Relaxed crystal structures

CrVAsO6 (C2), relaxed in r2SCAN:
{"group": "C2", "cell": {"a": 4.768, "b": 8.492, "c": 4.278, "beta": 90.67}, "sites": [["Cr", "2a", 0, 0, 0], ["V", "2b", 0, 0.6625, 0.5], ["As", "2b", 0, 0.3369, 0.5], ["O", "4c", 0.1525, 0.4969, 0.2646], ["O", "4c", 0.1678, 0.1801, 0.266], ["O", "4c", 0.1826, 0.8339, 0.262]]}

CrGeVAsO8 (Imm2), relaxed in r2SCAN:
{"group": "Imm2", "cell": {"a": 6.264, "b": 6.241, "c": 5.854}, "sites": [["Cr", "2a", 0, 0, 0], ["As", "2a", 0, 0, 0.5025], ["V", "2b", 0, 0.5, 0.2383], ["Ge", "2b", 0, 0.5, 0.7549], ["O", "4d", 0, 0.3068, 0.9956], ["O", "4d", 0, 0.3037, 0.507], ["O", "4c", 0.193, 0, 0.7364], ["O", "4c", 0.1914, 0, 0.2663]]}

TaV2AsO8 (Imm2), relaxed in r2SCAN:
{"group": "Imm2", "cell": {"a": 6.414, "b": 6.48, "c": 5.975}, "sites": [["V", "2a", 0, 0, 0], ["As", "2a", 0, 0, 0.5086], ["V", "2b", 0, 0.5, 0.2407], ["Ta", "2b", 0, 0.5, 0.7558], ["O", "4d", 0, 0.2972, 0.9948], ["O", "4d", 0, 0.2935, 0.5054], ["O", "4c", 0.192, 0, 0.7353], ["O", "4c", 0.1885, 0, 0.2738]]}

Cr2TiAsO8 (Imm2), relaxed in r2SCAN:
{"group": "Imm2", "cell": {"a": 6.356, "b": 6.282, "c": 5.825}, "sites": [["Cr", "2a", 0, 0, 0], ["As", "2a", 0, 0, 0.5013], ["Cr", "2b", 0, 0.5, 0.2376], ["Ti", "2b", 0, 0.5, 0.7475], ["O", "4d", 0, 0.297, 0.9973], ["O", "4d", 0, 0.2968, 0.4986], ["O", "4c", 0.1897, 0, 0.7367], ["O", "4c", 0.1896, 0, 0.2647]]}
